Relaxed structures: P21/c Pt5Se4(001) on Cmmm Ta5B6(010)

2 cells of Pt5Se4(001) on 6 of Ta5B6(010), with [100] along [001]; the film is strained by +1.6% and −0.6% in the plane and −0.5% along its normal. The learned potential PET-MAD placed the film on the substrate, for up to three pairs of terminations. DFT then relaxed up to 6 Å on each side of the interface, with the rest of the substrate held and the rest of the film rigid, and the same atoms of each slab alone.

The interface (72 B, 30 Pt, 24 Se and 60 Ta atoms), relaxed in r2SCAN+rVV10:
186
Lattice="0 6.5629 0 -9.42 0 0 0 0 50.4" pbc="T T F"
B -9.415 3.28 6.57
B -6.275 3.28 6.57
B -3.135 3.28 6.57
B -9.415 6.561 6.57
B -6.275 6.561 6.57
B -3.135 6.561 6.57
Ta -7.845 1.639 6.949
Ta -4.705 1.639 6.949
Ta -1.565 1.639 6.949
Ta -7.845 4.921 6.949
Ta -4.705 4.921 6.949
Ta -1.565 4.921 6.949
Ta -9.418 3.281 8.847
Ta -6.278 3.281 8.847
Ta -3.138 3.281 8.847
Ta -9.418 6.562 8.847
Ta -6.278 6.562 8.847
Ta -3.138 6.562 8.847
B -7.849 1.64 9.505
B -4.709 1.64 9.505
B -1.569 1.64 9.505
B -7.849 4.921 9.505
B -4.709 4.921 9.505
B -1.569 4.921 9.505
B -6.28 1.64 10.515
B -3.14 1.64 10.515
B 0 1.64 10.515
B -6.28 4.921 10.515
B -3.14 4.921 10.515
B 0 4.921 10.515
Ta -7.85 0 11.394
Ta -4.71 0 11.394
Ta -1.57 0 11.394
Ta -7.85 3.281 11.394
Ta -4.71 3.281 11.394
Ta -1.57 3.281 11.394
B -6.28 1.641 12.289
B -3.14 1.641 12.289
B 0 1.641 12.289
B -6.28 4.922 12.289
B -3.14 4.922 12.289
B 0 4.922 12.289
B -7.85 1.641 13.262
B -4.71 1.641 13.262
B -1.57 1.641 13.262
B -7.85 4.922 13.262
B -4.71 4.922 13.262
B -1.57 4.922 13.262
Ta -6.28 0 13.981
Ta -3.14 0 13.981
Ta 0 0 13.981
Ta -6.28 3.281 13.981
Ta -3.14 3.281 13.981
Ta 0 3.281 13.981
Ta -7.85 1.641 15.785
Ta -4.71 1.641 15.785
Ta -1.57 1.641 15.785
Ta -7.85 4.922 15.785
Ta -4.71 4.922 15.785
Ta -1.57 4.922 15.785
B -6.28 0 16.515
B -3.14 0 16.515
B 0 0 16.515
B -6.28 3.281 16.515
B -3.14 3.281 16.515
B 0 3.281 16.515
B -7.85 0 17.574
B -4.71 0 17.574
B -1.57 0 17.574
B -7.85 3.281 17.574
B -4.71 3.281 17.574
B -1.57 3.281 17.574
Ta -6.28 1.641 18.304
Ta -3.14 1.641 18.304
Ta 0 1.641 18.304
Ta -6.28 4.922 18.304
Ta -3.14 4.922 18.304
Ta 0 4.922 18.304
Ta -7.85 0 20.108
Ta -4.71 0 20.108
Ta -1.57 0 20.108
Ta -7.85 3.281 20.108
Ta -4.71 3.281 20.108
Ta -1.57 3.281 20.108
B -6.28 1.641 20.827
B -3.14 1.641 20.827
B 0 1.641 20.827
B -6.28 4.922 20.827
B -3.14 4.922 20.827
B 0 4.922 20.827
B -7.85 1.641 21.799
B -4.71 1.641 21.799
B -1.57 1.641 21.799
B -7.85 4.922 21.799
B -4.71 4.922 21.799
B -1.57 4.922 21.799
Ta -9.419 0.001 22.689
Ta -6.284 0.008 22.688
Ta -9.417 3.282 22.695
Ta -6.282 3.273 22.69
Ta -3.144 3.288 22.68
Ta -3.145 6.557 22.678
B -7.849 1.641 23.611
B -4.712 1.641 23.596
B -1.574 1.65 23.586
B -7.851 4.923 23.608
B -4.718 4.922 23.594
B -1.572 4.913 23.592
B -9.415 1.645 24.6
B -6.285 1.647 24.622
B -3.154 1.641 24.581
B -6.281 4.923 24.586
B -3.151 4.917 24.606
B -0.006 4.923 24.609
Ta -1.582 0.006 25.227
Ta -7.85 0.004 25.303
Ta -4.719 0 25.268
Ta -7.859 3.287 25.311
Ta -4.72 3.282 25.284
Ta -1.571 3.278 25.284
Ta -0.046 1.6 27.11
Ta -3.124 4.934 27.124
Ta -6.272 1.632 27.154
Ta -0.01 4.944 27.163
Ta -3.144 1.597 27.356
Ta -6.278 4.943 27.425
B -4.696 3.279 27.496
B -1.57 6.555 27.545
B -4.713 6.542 27.59
B -7.874 0.012 27.709
B -7.887 3.299 27.689
B -1.543 3.26 27.675
Pt -0.004 3.17 29.4
Pt -4.644 3.135 29.52
Se -8.025 1.087 29.587
Se -3.192 1.202 29.901
Se -6.125 5.035 30.026
Se -1.429 5.091 29.992
Pt -6.202 2.017 31.374
Pt -1.483 2.054 31.415
Pt -9.34 6.343 31.439
Pt -7.824 4.13 31.467
Pt -3.107 4.148 31.521
Pt -4.632 6.361 31.459
Se -7.592 0.684 32.932
Se -2.881 0.684 33
Se -4.838 3.272 32.967
Se -0.092 3.281 32.986
Pt -6.203 5.263 33.306
Pt -1.492 5.268 33.315
Pt -8.548 1.983 34.983
Pt -3.838 1.983 34.983
Se -5.245 0.009 35.287
Se -0.535 0.009 35.287
Se -7.151 3.95 35.365
Se -2.441 3.95 35.365
Pt -6.988 0.89 36.839
Pt -2.278 0.89 36.839
Pt -5.421 3.062 36.871
Pt -0.711 3.062 36.871
Pt -8.572 5.237 36.889
Pt -3.862 5.237 36.889
Se -8.403 2.177 38.372
Se -3.693 2.177 38.372
Se -5.603 6.121 38.442
Se -0.893 6.121 38.442
Pt -7.013 4.149 38.75
Pt -2.304 4.149 38.75
Pt -9.367 0.855 40.426
Pt -4.657 0.855 40.426
Se -6.042 2.849 40.754
Se -1.332 2.849 40.754
Se -7.933 5.477 40.75
Se -3.223 5.477 40.75
Pt -7.822 1.922 42.255
Pt -3.112 1.922 42.255
Pt -9.282 4.154 42.295
Pt -4.572 4.154 42.295
Pt -6.209 6.337 42.32
Pt -1.499 6.337 42.32
Se -4.777 1.064 43.855
Se -0.067 1.064 43.855
Pt -6.192 3.035 43.958
Pt -1.482 3.035 43.958
Se -7.609 4.987 43.963
Se -2.898 4.987 43.963

The strained slab of P21/c Pt5Se4(001) alone (30 Pt and 24 Se atoms), relaxed in r2SCAN+rVV10:
54
Lattice="0 6.5629 0 -9.42 0 0 0 0 28" pbc="T T F"
Se -8.026 1.18 6.912
Se -3.316 1.18 6.912
Pt -4.749 3.108 6.87
Pt -0.039 3.108 6.87
Se -6.157 5.066 7.039
Se -1.447 5.066 7.039
Pt -6.336 2.002 8.573
Pt -1.626 2.002 8.573
Pt -7.832 4.206 8.615
Pt -3.123 4.206 8.615
Pt -4.715 6.374 8.554
Pt -0.005 6.374 8.554
Se -7.692 0.679 10.1
Se -2.982 0.679 10.1
Se -4.877 3.308 10.114
Se -0.167 3.308 10.114
Pt -6.263 5.297 10.441
Pt -1.553 5.297 10.441
Pt -8.621 2.003 12.117
Pt -3.911 2.003 12.117
Se -5.319 0.029 12.42
Se -0.609 0.029 12.42
Se -7.224 3.97 12.498
Se -2.514 3.97 12.498
Pt -7.062 0.91 13.972
Pt -2.352 0.91 13.972
Pt -5.494 3.082 14.004
Pt -0.784 3.082 14.004
Pt -8.645 5.256 14.022
Pt -3.935 5.256 14.022
Se -8.476 2.196 15.505
Se -3.766 2.196 15.505
Se -5.676 6.141 15.575
Se -0.966 6.141 15.575
Pt -7.087 4.169 15.883
Pt -2.377 4.169 15.883
Pt -4.73 0.875 17.559
Pt -0.02 0.875 17.559
Se -6.115 2.868 17.887
Se -1.405 2.868 17.887
Se -8.006 5.497 17.883
Se -3.296 5.497 17.883
Pt -7.896 1.942 19.388
Pt -3.186 1.942 19.388
Pt -9.356 4.174 19.428
Pt -4.646 4.174 19.428
Pt -6.282 6.357 19.453
Pt -1.572 6.357 19.453
Se -4.851 1.084 20.988
Se -0.141 1.084 20.988
Pt -6.266 3.055 21.091
Pt -1.556 3.055 21.091
Se -7.682 5.007 21.096
Se -2.972 5.007 21.096

The interface (72 B, 30 Pt, 24 Se and 60 Ta atoms), relaxed in r2SCAN+rVV10:
186
Lattice="0 6.5629 0 -9.42 0 0 0 0 51.2" pbc="T T F"
B -7.849 1.64 6.806
B -4.709 1.64 6.806
B -1.569 1.64 6.806
B -7.849 4.921 6.806
B -4.709 4.921 6.806
B -1.569 4.921 6.806
Ta -6.281 3.278 7.548
Ta -3.141 3.278 7.548
Ta -0.001 3.278 7.548
Ta -6.281 6.559 7.548
Ta -3.141 6.559 7.548
Ta -0.001 6.559 7.548
B -7.852 1.637 8.521
B -4.712 1.637 8.521
B -1.572 1.637 8.521
B -7.852 4.919 8.521
B -4.712 4.919 8.521
B -1.572 4.919 8.521
B -6.283 1.639 9.477
B -3.143 1.639 9.477
B -0.003 1.639 9.477
B -6.283 4.921 9.477
B -3.143 4.921 9.477
B -0.003 4.921 9.477
Ta -7.851 3.28 10.2
Ta -4.711 3.28 10.2
Ta -1.571 3.28 10.2
Ta -7.851 6.561 10.2
Ta -4.711 6.561 10.2
Ta -1.571 6.561 10.2
Ta -6.28 1.641 12.012
Ta -3.14 1.641 12.012
Ta 0 1.641 12.012
Ta -6.28 4.922 12.012
Ta -3.14 4.922 12.012
Ta 0 4.922 12.012
B -7.85 0 12.742
B -4.71 0 12.742
B -1.57 0 12.742
B -7.85 3.281 12.742
B -4.71 3.281 12.742
B -1.57 3.281 12.742
B -6.28 0 13.801
B -3.14 0 13.801
B 0 0 13.801
B -6.28 3.281 13.801
B -3.14 3.281 13.801
B 0 3.281 13.801
Ta -7.85 1.641 14.53
Ta -4.71 1.641 14.53
Ta -1.57 1.641 14.53
Ta -7.85 4.922 14.53
Ta -4.71 4.922 14.53
Ta -1.57 4.922 14.53
Ta -6.28 0 16.335
Ta -3.14 0 16.335
Ta 0 0 16.335
Ta -6.28 3.281 16.335
Ta -3.14 3.281 16.335
Ta 0 3.281 16.335
B -7.85 1.641 17.053
B -4.71 1.641 17.053
B -1.57 1.641 17.053
B -7.85 4.922 17.053
B -4.71 4.922 17.053
B -1.57 4.922 17.053
B -6.28 1.641 18.026
B -3.14 1.641 18.026
B 0 1.641 18.026
B -6.28 4.922 18.026
B -3.14 4.922 18.026
B 0 4.922 18.026
Ta -7.85 0 18.922
Ta -4.71 0 18.922
Ta -1.57 0 18.922
Ta -7.85 3.281 18.922
Ta -4.71 3.281 18.922
Ta -1.57 3.281 18.922
B -6.28 1.641 19.817
B -3.14 1.641 19.817
B 0 1.641 19.817
B -6.28 4.922 19.817
B -3.14 4.922 19.817
B 0 4.922 19.817
B -7.85 1.641 20.79
B -4.71 1.641 20.79
B -1.57 1.641 20.79
B -7.85 4.922 20.79
B -4.71 4.922 20.79
B -1.57 4.922 20.79
Ta -6.28 0 21.508
Ta -3.14 0 21.508
Ta 0 0 21.508
Ta -6.28 3.281 21.508
Ta -3.14 3.281 21.508
Ta 0 3.281 21.508
Ta -7.855 1.646 23.307
Ta -4.707 1.643 23.327
Ta -1.576 1.636 23.318
Ta -7.857 4.92 23.305
Ta -4.708 4.924 23.318
Ta -1.576 4.926 23.315
B -9.419 0.003 24.042
B -6.287 0.01 24.032
B -6.281 3.274 24.037
B -0.012 3.28 24.04
B -3.139 3.285 24.061
B -3.143 6.561 24.065
B -7.864 0.003 25.109
B -4.707 0.003 25.138
B -7.863 3.276 25.135
B -4.716 3.282 25.146
B -1.576 3.282 25.118
B -1.579 0.004 25.158
Ta -6.288 1.636 25.823
Ta -0.011 1.643 25.819
Ta -6.297 4.925 25.766
Ta -3.141 4.926 25.843
Ta -0.009 4.923 25.802
Ta -3.146 1.647 25.852
Ta -7.842 3.292 27.646
Ta -4.759 6.521 27.645
Ta -4.725 3.308 27.699
Ta -1.56 6.553 27.693
Ta -1.567 3.304 27.937
Ta -7.856 6.524 27.871
B -9.41 1.639 28.037
B -6.284 4.912 28.089
B -0.004 4.903 28.13
B -6.256 1.622 28.211
B -3.178 1.663 28.223
B -3.17 4.934 28.239
Pt -4.694 1.543 29.93
Pt -9.321 1.501 30.055
Se -3.28 6.033 30.097
Se -7.87 6.132 30.43
Se -6.085 3.486 30.525
Se -1.39 3.403 30.552
Pt -6.163 0.422 31.948
Pt -1.449 0.393 31.914
Pt -7.778 2.527 32.039
Pt -3.082 2.498 32.003
Pt -9.312 4.732 31.984
Pt -4.586 4.72 31.98
Se -4.773 1.65 33.519
Se -0.081 1.653 33.495
Se -7.562 5.615 33.53
Se -2.838 5.626 33.468
Pt -6.17 3.639 33.847
Pt -1.455 3.637 33.836
Pt -8.512 0.358 35.514
Pt -3.802 0.358 35.514
Se -5.21 4.946 35.817
Se -0.5 4.946 35.817
Se -7.115 2.325 35.895
Se -2.405 2.325 35.895
Pt -5.386 1.437 37.401
Pt -0.675 1.437 37.401
Pt -8.537 3.611 37.419
Pt -3.826 3.611 37.419
Pt -6.953 5.828 37.369
Pt -2.243 5.828 37.369
Se -8.367 0.551 38.902
Se -3.657 0.551 38.902
Se -5.567 4.496 38.972
Se -0.857 4.496 38.972
Pt -6.978 2.523 39.28
Pt -2.268 2.523 39.28
Pt -9.331 5.793 40.956
Pt -4.621 5.793 40.956
Se -6.006 1.223 41.284
Se -1.296 1.223 41.284
Se -7.897 3.851 41.28
Se -3.187 3.851 41.28
Pt -7.787 0.296 42.785
Pt -3.077 0.296 42.785
Pt -9.247 2.529 42.825
Pt -4.537 2.529 42.825
Pt -6.173 4.712 42.85
Pt -1.463 4.712 42.85
Se -4.742 6.001 44.385
Se -0.032 6.001 44.385
Pt -6.157 1.409 44.488
Pt -1.447 1.409 44.488
Se -7.573 3.361 44.493
Se -2.863 3.361 44.493

The interface (72 B, 30 Pt, 24 Se and 60 Ta atoms), relaxed in r2SCAN+rVV10:
186
Lattice="0 6.5629 0 -9.42 0 0 0 0 50.4" pbc="T T F"
B -9.417 1.637 6.559
B -6.277 1.637 6.559
B -3.137 1.637 6.559
B -9.417 4.918 6.559
B -6.277 4.918 6.559
B -3.137 4.918 6.559
Ta -7.847 3.278 6.937
Ta -4.707 3.278 6.937
Ta -1.567 3.278 6.937
Ta -7.847 6.559 6.937
Ta -4.707 6.559 6.937
Ta -1.567 6.559 6.937
Ta -6.279 1.637 8.838
Ta -3.139 1.637 8.838
Ta 0.001 1.637 8.838
Ta -6.279 4.919 8.838
Ta -3.139 4.919 8.838
Ta 0.001 4.919 8.838
B -7.85 3.278 9.517
B -4.71 3.278 9.517
B -1.57 3.278 9.517
B -7.85 6.56 9.517
B -4.71 6.56 9.517
B -1.57 6.56 9.517
B -6.28 3.279 10.598
B -3.14 3.279 10.598
B 0 3.279 10.598
B -6.28 6.56 10.598
B -3.14 6.56 10.598
B 0 6.56 10.598
Ta -7.85 1.639 11.316
Ta -4.71 1.639 11.316
Ta -1.57 1.639 11.316
Ta -7.85 4.92 11.316
Ta -4.71 4.92 11.316
Ta -1.57 4.92 11.316
Ta -6.28 0 13.12
Ta -3.14 0 13.12
Ta 0 0 13.12
Ta -6.28 3.281 13.12
Ta -3.14 3.281 13.12
Ta 0 3.281 13.12
B -7.85 1.641 13.838
B -4.71 1.641 13.838
B -1.57 1.641 13.838
B -7.85 4.922 13.838
B -4.71 4.922 13.838
B -1.57 4.922 13.838
B -6.28 1.641 14.811
B -3.14 1.641 14.811
B 0 1.641 14.811
B -6.28 4.922 14.811
B -3.14 4.922 14.811
B 0 4.922 14.811
Ta -7.85 0 15.706
Ta -4.71 0 15.706
Ta -1.57 0 15.706
Ta -7.85 3.281 15.706
Ta -4.71 3.281 15.706
Ta -1.57 3.281 15.706
B -6.28 1.641 16.602
B -3.14 1.641 16.602
B 0 1.641 16.602
B -6.28 4.922 16.602
B -3.14 4.922 16.602
B 0 4.922 16.602
B -7.85 1.641 17.575
B -4.71 1.641 17.575
B -1.57 1.641 17.575
B -7.85 4.922 17.575
B -4.71 4.922 17.575
B -1.57 4.922 17.575
Ta -6.28 0 18.293
Ta -3.14 0 18.293
Ta 0 0 18.293
Ta -6.28 3.281 18.293
Ta -3.14 3.281 18.293
Ta 0 3.281 18.293
Ta -7.85 1.641 20.098
Ta -4.71 1.641 20.098
Ta -1.57 1.641 20.098
Ta -7.85 4.922 20.098
Ta -4.71 4.922 20.098
Ta -1.57 4.922 20.098
B -6.28 0 20.827
B -3.14 0 20.827
B 0 0 20.827
B -6.28 3.281 20.827
B -3.14 3.281 20.827
B 0 3.281 20.827
B -7.85 0 21.886
B -4.71 0 21.886
B -1.57 0 21.886
B -7.85 3.281 21.886
B -4.71 3.281 21.886
B -1.57 3.281 21.886
Ta -6.28 1.641 22.616
Ta -3.14 1.641 22.616
Ta 0 1.641 22.616
Ta -6.28 4.922 22.616
Ta -3.14 4.922 22.616
Ta 0 4.922 22.616
Ta -7.857 0 24.427
Ta -4.704 0.002 24.389
Ta -1.568 0.007 24.433
Ta -7.859 3.288 24.441
Ta -4.704 3.273 24.4
Ta -1.56 3.28 24.453
B -6.278 4.921 25.114
B -3.133 4.927 25.103
B -6.274 1.642 25.154
B -3.133 1.641 25.165
B -0.005 1.648 25.198
B -0.003 4.92 25.19
B -4.701 4.911 26.032
B -7.839 1.641 26.126
B -4.704 1.639 26.099
B -7.845 4.934 26.148
B -1.565 1.642 26.205
B -1.582 4.936 26.155
Ta -3.156 3.312 27.014
Ta -9.416 6.54 27.015
Ta -6.242 6.532 26.987
Ta -3.186 6.519 27.006
Ta -6.229 3.314 27.059
Ta -9.407 3.292 27.157
B -4.692 4.91 27.733
B -4.753 1.612 27.791
B -7.759 1.661 27.806
B -7.832 4.913 27.864
B -1.588 4.969 27.917
B -1.587 1.599 27.967
Pt -3.379 1.554 29.288
Pt -8.959 1.391 29.434
Se -7.45 5.957 29.55
Se -2.383 5.761 29.738
Se -5.388 3.118 29.866
Se -0.594 3.415 30.133
Pt -5.282 0.24 31.221
Pt -3.869 4.477 31.335
Pt -0.763 0.159 31.426
Pt -7.054 2.265 31.39
Pt -8.457 4.566 31.512
Pt -2.258 2.363 31.559
Se -4.017 1.442 32.908
Se -6.651 5.512 32.877
Se -8.735 1.412 32.96
Se -2.145 5.342 32.96
Pt -5.406 3.432 33.224
Pt -0.633 3.437 33.351
Pt -7.739 0.158 34.95
Pt -3.029 0.158 34.95
Se -6.342 2.125 35.331
Se -1.632 2.125 35.331
Se -9.146 4.747 35.253
Se -4.436 4.747 35.253
Pt -9.322 1.237 36.837
Pt -4.612 1.237 36.837
Pt -6.179 5.628 36.805
Pt -1.469 5.628 36.805
Pt -7.763 3.411 36.855
Pt -3.053 3.411 36.855
Se -7.594 0.352 38.338
Se -2.884 0.352 38.338
Se -4.794 4.296 38.408
Se -0.084 4.296 38.408
Pt -6.204 2.324 38.716
Pt -1.494 2.324 38.716
Pt -8.558 5.593 40.392
Pt -3.848 5.593 40.392
Se -5.233 1.024 40.72
Se -0.523 1.024 40.72
Se -7.124 3.652 40.716
Se -2.414 3.652 40.716
Pt -7.013 0.097 42.221
Pt -2.303 0.097 42.221
Pt -8.473 2.329 42.261
Pt -3.763 2.329 42.261
Pt -5.4 4.512 42.286
Pt -0.69 4.512 42.286
Se -8.678 5.802 43.821
Se -3.968 5.802 43.821
Pt -5.383 1.21 43.924
Pt -0.673 1.21 43.924
Se -6.799 3.162 43.93
Se -2.089 3.162 43.93
